Relaxed surfaces of KTi4S8 (R-3m)

Miller indices refer to the conventional cell with roughly a = 6.9 Å, c = 23.8 Å. A slab's termination, or an adsorbate's site, needn't be the most stable one. Unless it was free, the lattice is the bulk crystal's, which may come from another functional.

A (01-15) slab (3 K, 24 S and 12 Ti atoms, net moment 1.6 μB), relaxed in r2SCAN with the first 13 atoms held:
39
Lattice="6.8607 0 0 3.4303 12.6785 0 0 0 25.8086" pbc="T T F"
S 1.708 5.762 11.49
S 5.152 5.762 11.49
Ti 3.43 7.416 11.98
Ti 6.861 7.416 11.98
S 5.152 9.071 12.47
S 8.569 9.071 12.47
S 3.43 3.432 13.353
S 6.861 3.442 13.353
Ti 1.715 5.096 13.836
Ti 5.145 5.096 13.836
K 3.43 11.435 13.836
S 3.43 6.749 14.318
S 6.861 6.76 14.318
S 5.141 10.577 7.867
S 8.58 10.577 7.867
S 1.722 1.077 8.487
S 5.139 1.077 8.487
Ti 6.861 12.143 8.607
Ti 3.43 12.174 8.596
S 3.43 8.104 9.622
S 6.861 8.101 9.619
K 3.43 3.305 10.076
Ti 5.153 9.687 10.132
Ti 8.568 9.687 10.132
S 3.43 11.426 10.743
S 6.861 11.415 10.766
S 1.734 1.12 15.05
S 5.126 1.12 15.05
Ti 3.43 2.83 15.693
Ti 6.861 2.831 15.665
S 1.71 4.441 16.223
S 5.151 4.441 16.223
Ti 1.715 0.346 17.199
Ti 5.145 0.346 17.199
S 3.43 11.415 17.152
K 6.861 7.01 17.306
S 6.861 11.434 17.415
S 3.43 1.938 17.949
S 6.861 1.896 17.968

A (0001) slab (4 K, 32 S and 16 Ti atoms), relaxed in r2SCAN:
52
Lattice="6.8607 0 0 0 11.883 0 0 0 31.3946" pbc="T T F"
K 0 11.88 8.085
S 1.735 0.997 10.335
S 5.126 0.997 10.335
S 0 3.943 10.314
S 3.43 3.948 10.31
S 1.713 6.922 10.303
S 5.148 6.922 10.303
S 0 9.878 10.326
S 3.43 9.905 10.321
Ti 0 1.991 11.748
Ti 1.726 4.954 11.705
Ti 5.135 4.954 11.705
Ti 0 7.876 11.721
Ti 3.43 7.897 11.709
Ti 3.43 2.01 11.757
Ti 1.721 10.877 11.757
Ti 5.14 10.877 11.757
S 0 5.936 13.139
S 3.43 5.933 13.133
S 1.71 8.887 13.141
S 5.15 8.887 13.141
S 0 11.874 13.145
S 3.43 0.004 13.158
S 1.717 2.975 13.158
S 5.144 2.975 13.158
K 0 3.987 15.707
K 3.43 9.876 15.688
S 0 1.977 18.236
S 3.43 1.99 18.25
S 1.713 10.888 18.237
S 5.147 10.888 18.237
S 1.72 4.976 18.253
S 5.141 4.976 18.253
S 0 7.93 18.262
S 3.43 7.928 18.255
Ti 1.71 2.987 19.638
Ti 5.151 2.987 19.638
Ti 0 11.853 19.638
Ti 3.43 11.873 19.647
Ti 0 5.966 19.685
Ti 3.43 5.987 19.674
Ti 1.705 8.909 19.689
Ti 5.156 8.909 19.689
S 1.696 0.984 21.06
S 5.165 0.984 21.06
S 0 3.959 21.074
S 3.43 3.985 21.069
S 1.717 6.941 21.092
S 5.143 6.941 21.092
S 0 9.915 21.085
S 3.43 9.921 21.081
K 3.43 1.983 23.31

A (01-12) slab (2 K, 16 S and 8 Ti atoms, net moment 2 μB), relaxed in r2SCAN with the first 13 atoms held:
26
Lattice="6.8607 0 0 0 8.8529 0 0 0 24.0379" pbc="T T F"
S 3.43 2.142 10.43
S 0 2.152 10.426
Ti 1.715 0.439 10.685
Ti 5.145 0.439 10.685
S 0 7.588 10.94
S 3.43 7.579 10.944
S 1.722 0.817 13.094
S 5.139 0.817 13.094
K 0 3.536 13.342
Ti 0 7.963 13.342
Ti 3.43 7.963 13.342
S 1.722 6.255 13.591
S 5.139 6.255 13.591
S 1.721 3.236 7.369
S 5.14 3.236 7.369
Ti 0 1.865 8.149
S 1.709 0.096 8.206
S 5.151 0.096 8.206
Ti 3.43 1.825 8.169
K 3.43 5.969 8.164
S 3.43 8.34 15.683
S 0 8.289 15.831
Ti 1.697 6.563 15.883
Ti 5.163 6.563 15.883
S 0 5.058 16.42
S 3.43 5.405 16.91

A (01-18) slab (4 K, 32 S and 16 Ti atoms, net moment 0.7 μB), relaxed in r2SCAN with the first 22 atoms held:
52
Lattice="6.8607 0 0 0 17.712 0 0 0 26.5019" pbc="T T F"
Ti 0 5.309 11.262
Ti 3.43 5.309 11.262
K 0 14.165 11.262
S 0 1.135 11.772
S 3.43 1.125 11.769
S 1.708 6.824 12.088
S 5.152 6.824 12.088
Ti 1.715 2.651 12.59
Ti 5.145 2.651 12.59
S 1.722 16.19 13.092
S 5.139 16.19 13.092
S 0 4.177 13.41
S 3.43 4.167 13.408
K 3.43 8.85 13.918
Ti 0 17.706 13.918
Ti 3.43 17.706 13.918
S 0 13.523 14.425
S 3.43 13.533 14.428
S 1.722 1.509 14.743
S 5.139 1.509 14.743
Ti 1.715 15.048 15.245
Ti 5.145 15.048 15.245
S 1.719 9.316 7.923
S 5.142 9.316 7.923
K 3.43 1.898 8.823
Ti 0 10.674 8.993
Ti 3.43 10.704 8.987
S 0 6.5 9.093
S 3.43 6.5 9.098
S 1.707 12.287 9.209
S 5.154 12.287 9.209
Ti 1.706 7.932 9.948
Ti 5.154 7.932 9.948
S 1.7 3.805 10.41
S 5.161 3.805 10.41
S 0 9.489 10.938
S 3.43 9.506 10.913
S 1.695 10.887 15.568
S 5.166 10.887 15.568
S 0 16.549 16.072
S 3.43 16.552 16.066
K 0 3.687 16.396
Ti 0 12.428 16.579
Ti 3.43 12.44 16.55
S 3.43 8.107 17.117
S 0 8.077 17.378
S 1.721 13.861 17.407
S 5.14 13.861 17.407
Ti 1.718 9.67 17.503
Ti 5.143 9.67 17.503
S 3.43 11.025 18.578
S 0 11.072 18.569

A (02-21) slab (4 K, 32 S and 16 Ti atoms, net moment 3.9 μB), relaxed in r2SCAN with the first 21 atoms held:
52
Lattice="6.8607 0 0 -3.4303 15.958 0 0 0 26.6918" pbc="T T F"
S 1.708 4.964 11.399
S 5.152 4.964 11.399
S 0 12.944 11.387
S 3.43 12.937 11.394
Ti 0 3.436 12.202
Ti 3.43 3.436 12.202
Ti -1.715 11.415 12.202
Ti 1.715 11.415 12.202
S 1.708 1.909 13.005
S 5.152 1.909 13.005
S 0 9.894 13.009
S 3.43 9.886 13.016
K 0 15.221 13.676
S 0 4.597 14.335
S 3.43 4.589 14.342
S -1.722 12.574 14.346
S 1.722 12.574 14.346
Ti 1.715 3.068 15.149
Ti 5.145 3.068 15.149
Ti 0 11.047 15.149
Ti 3.43 11.047 15.149
S 0 4.705 7.988
S -1.728 12.875 8.13
S 1.728 12.875 8.13
S 3.43 5.168 8.297
K 3.43 15.424 8.908
Ti 1.741 3.945 9.335
Ti 5.119 3.945 9.335
Ti 3.43 11.822 9.372
Ti 0 11.881 9.353
S 3.43 2.303 9.906
S -1.698 10.238 9.999
S 1.698 10.238 9.999
S 0 2.307 10.063
K 3.43 7.6 10.611
S 0 1.435 15.91
S 3.43 1.444 15.941
S -1.722 9.387 15.865
S 1.722 9.387 15.865
K 0 6.787 16.9
S 1.717 4.109 17.349
S 5.143 4.109 17.349
S 3.43 12.03 17.335
S 0 12.023 17.353
Ti -1.724 10.364 17.945
Ti 1.724 10.364 17.945
Ti 0 2.432 17.976
Ti 3.43 2.438 18.02
S 0 9.253 19.063
S 3.43 9.329 19.121
S 1.714 1.458 19.189
S 5.146 1.458 19.189

A (10-11) slab (2 K, 16 S and 8 Ti atoms, net moment 1.9 μB), relaxed in r2SCAN with the first 9 atoms held:
26
Lattice="6.8607 0 0 -3.4303 8.1613 0 0 0 26.8182" pbc="T T F"
K 0 0 11.962
Ti -1.715 4.081 11.962
Ti 1.715 4.081 11.962
S 0 2.949 13.274
S 3.43 2.954 13.265
S -1.708 5.936 13.544
S 1.708 5.936 13.544
Ti 0 4.802 14.844
Ti 3.43 4.802 14.844
S 1.716 4.031 7.624
S 5.145 4.031 7.624
Ti 0 3.591 9.111
Ti 3.43 3.569 9.079
S 1.713 2.276 10.33
S 5.147 2.276 10.33
S 0 5.302 10.645
S 3.43 5.286 10.621
S 1.693 3.501 16.113
S 5.168 3.501 16.113
S 0 6.509 16.541
S 3.43 6.522 16.678
K 3.43 1.35 17.665
Ti -1.735 5.133 17.721
Ti 1.735 5.133 17.721
S 3.43 4.308 19.103
S 0 4.835 19.25

A (20-25) slab (5 K, 40 S and 20 Ti atoms, net moment 4.4 μB), relaxed in r2SCAN with the first 22 atoms held:
65
Lattice="6.8607 0 0 -3.4303 18.6761 0 0 0 28.8292" pbc="T T F"
S 1.722 2.984 12.827
S 5.139 2.984 12.827
S 0 12.316 12.818
S 3.43 12.314 12.828
K 0 15.526 13.155
S 0 0.061 13.483
S 3.43 0.06 13.493
S -1.708 9.391 13.483
S 1.708 9.391 13.483
Ti 0 2.306 14.415
Ti 3.43 2.306 14.415
Ti -1.715 11.644 14.415
Ti 1.715 11.644 14.415
S 0 4.551 15.347
S 3.43 4.553 15.336
S -1.722 13.897 15.346
S 1.722 13.897 15.346
K 3.43 7.763 15.674
S 1.722 1.629 16.002
S 5.139 1.629 16.002
S 0 10.975 16.001
S 3.43 10.973 16.012
S 3.43 9.073 7.732
S 0 8.655 7.772
S -1.717 17.887 7.832
S 1.717 17.887 7.832
K 3.43 12.177 8.053
Ti 1.733 8.81 9.332
Ti 5.128 8.81 9.332
Ti 0 18.011 9.39
Ti 3.43 18.013 9.39
S 0 1.461 10.264
S 3.43 1.45 10.278
S -1.692 10.884 10.298
S 1.692 10.884 10.298
K 0 4.724 10.85
S 3.43 7.844 10.767
S 0 7.898 10.871
S -1.721 17.155 10.947
S 1.721 17.155 10.947
Ti 1.718 0.74 11.954
Ti 5.143 0.74 11.954
Ti 0 10.081 11.958
Ti 3.43 10.116 11.966
Ti 0 13.171 16.846
Ti 1.719 3.878 16.887
Ti 5.142 3.878 16.887
Ti 3.43 13.252 16.949
S 3.43 15.452 17.742
S 1.714 6.096 17.916
S 5.147 6.096 17.916
S 0 15.56 17.91
K 3.43 18.593 18.137
S 0 3.129 18.548
S 3.43 3.122 18.531
S -1.718 12.545 18.552
S 1.718 12.545 18.552
Ti -1.655 14.682 19.413
Ti 1.655 14.682 19.413
Ti 0 5.232 19.486
Ti 3.43 5.217 19.479
S 3.43 15.273 20.821
S 1.714 5.242 21.023
S 5.146 5.242 21.023
S 0 14.485 20.993

A (11-20) slab (4 K, 32 S and 16 Ti atoms, net moment 3.8 μB), relaxed in r2SCAN:
52
Lattice="8.8529 0 0 3.5361 10.6272 0 0 0 29.2948" pbc="T T F"
S 9.12 10.046 7.504
S 9.031 5.723 7.654
Ti 9.155 7.914 8.265
S 4.733 2.286 9.282
S 1.311 2.993 9.432
K 6.321 5.036 9.46
Ti 4.648 0.024 9.605
S 10.96 7.659 9.594
Ti 10.287 5.256 9.671
S 7.488 8.233 9.748
Ti 3.076 2.671 10.912
S 3.405 5.076 11.025
S 2.814 0.268 11.118
S 9.794 10.386 11.216
S 8.812 5.58 11.388
Ti 9.321 7.984 11.507
S 4.862 2.477 12.8
K 0.125 0.017 12.892
S 1.459 2.938 12.877
Ti 4.525 0.086 12.997
Ti 1.831 5.338 13.017
S 11.098 7.752 12.992
S 7.636 8.29 13.053
Ti 3.204 2.742 14.445
S 2.787 0.321 14.612
S 3.603 5.135 14.622
S 8.981 5.634 14.683
S 9.797 10.448 14.673
Ti 9.398 8.056 14.85
S 1.442 2.976 16.242
Ti 4.489 0.024 16.278
S 4.904 2.438 16.303
Ti 1.867 5.4 16.298
K 6.32 5.331 16.402
S 7.653 8.251 16.418
S 11.056 7.791 16.495
Ti 3.126 2.671 17.788
S 2.617 0.266 17.907
S 3.599 5.072 18.079
S 9.009 5.581 18.177
S 9.599 10.39 18.27
Ti 9.27 7.985 18.383
S 1.294 2.919 19.547
Ti 7.628 10.569 19.624
S 4.765 2.345 19.701
Ti 1.99 5.337 19.69
K 3.663 10.35 19.835
S 7.505 8.307 19.863
S 10.928 7.6 20.013
Ti 2.961 2.6 21.03
S 2.836 0.41 21.641
S 2.925 4.733 21.79

A (11-26) slab (4 K, 32 S and 16 Ti atoms, net moment 3.7 μB), relaxed in r2SCAN with the first 20 atoms held:
52
Lattice="11.2001 0 0 -4.2025 11.1151 0 0 0 25.9297" pbc="T T F"
S 6.589 1.437 11.305
S 4.496 6.997 11.295
Ti 4.193 1.585 11.669
K 9.793 1.585 11.669
Ti 2.091 7.143 11.669
S 1.796 1.734 12.032
S -0.313 7.288 12.043
S 4.496 3.809 12.596
S 2.387 9.372 12.592
Ti 2.091 3.967 12.965
Ti -0.01 9.524 12.965
S -0.313 4.125 13.334
S -2.407 9.677 13.338
S 4.496 0.645 13.887
S 2.386 6.2 13.897
Ti 2.091 0.791 14.261
Ti -0.01 6.348 14.261
K 5.59 6.348 14.261
S -0.313 0.936 14.635
S -2.406 6.497 14.625
S 6.573 3.543 7.031
S 6.156 0.299 8.149
Ti 6.066 5.451 8.13
S 3.826 5.715 8.184
S 6.526 7.688 8.205
Ti 6.067 2.378 9.056
Ti 4.314 7.951 9.252
K -1.646 8.094 9.275
S 3.817 2.526 9.407
S 1.92 8.124 9.361
S 4.594 10.115 9.898
S 6.558 4.576 10.161
Ti 2.233 10.384 10.207
Ti 4.042 4.711 10.462
S 1.733 4.915 10.722
S -0.24 10.466 10.73
K 7.416 0.44 15.057
S 2.322 3.027 15.183
S 0.352 8.581 15.209
Ti -1.956 8.777 15.462
Ti -0.115 3.134 15.709
S 6.712 8.943 15.746
S 8.683 3.354 15.982
S -1.734 10.964 16.523
S 0.128 5.371 16.556
Ti 8.936 5.513 16.657
Ti 0.22 0.014 16.887
S 6.705 5.798 17.559
S -1.787 7.763 17.736
S 0.119 2.087 17.772
Ti 7.176 8.015 17.769
S 6.673 9.939 18.871

A (10-14) slab (3 K, 24 S and 12 Ti atoms, net moment 2.2 μB), relaxed in r2SCAN with the first 17 atoms held:
39
Lattice="6.8607 0 0 0 11.2001 0 0 0 29.4661" pbc="T T F"
S 1.722 1.701 11.98
S 5.139 1.701 11.98
S 0 10.201 13.276
S 3.43 10.201 13.286
Ti 0 1.398 13.679
Ti 3.43 1.398 13.679
K 3.43 6.998 13.679
S 0 3.795 14.082
S 3.43 3.794 14.072
S 1.722 1.094 15.378
S 5.139 1.094 15.378
Ti 1.715 3.499 15.779
Ti 5.145 3.499 15.779
S 1.708 5.903 16.18
S 5.152 5.903 16.18
S 0 3.204 17.486
S 3.43 3.203 17.476
S 1.714 8.08 7.961
S 5.147 8.08 7.961
Ti 0 8.554 9.441
Ti 3.43 8.567 9.458
K 0 2.764 9.645
S 0 10.823 9.815
S 3.43 10.826 9.833
S 1.711 8.081 11.159
S 5.15 8.081 11.159
Ti 1.713 10.511 11.632
Ti 5.148 10.511 11.632
Ti 3.43 5.55 17.824
K 0 11.14 17.806
Ti 0 5.629 17.879
S 0 7.965 18.204
S 3.43 8.07 18.316
S 1.712 5.291 19.612
S 5.148 5.291 19.612
Ti 1.766 7.56 19.992
Ti 5.094 7.56 19.992
S 0 8.375 21.284
S 3.43 7.758 21.565
